Relaxed crystal structures

CuMg2InTe4 (I-42m), relaxed in r2SCAN+rVV10:
{"group": "I-42m", "cell": {"a": 6.329, "c": 12.689}, "sites": [["Cu", "2a", 0, 0, 0], ["Mg", "4d", 0, 0.5, 0.25], ["In", "2b", 0, 0, 0.5], ["Te", "8i", 0.2355, 0.2355, 0.1203]]}

Ca2AgInTe4 (I-42m), relaxed in r2SCAN+rVV10:
{"group": "I-42m", "cell": {"a": 6.715, "c": 13.677}, "sites": [["Ag", "2a", 0, 0, 0], ["Ca", "4d", 0, 0.5, 0.25], ["In", "2b", 0, 0, 0.5], ["Te", "8i", 0.2519, 0.2519, 0.112]]}

Mg2AuInTe4 (I-42m), relaxed in r2SCAN+rVV10:
{"group": "I-42m", "cell": {"a": 6.453, "c": 12.701}, "sites": [["Au", "2a", 0, 0, 0], ["Mg", "4d", 0, 0.5, 0.25], ["In", "2b", 0, 0, 0.5], ["Te", "8i", 0.2463, 0.2463, 0.1249]]}
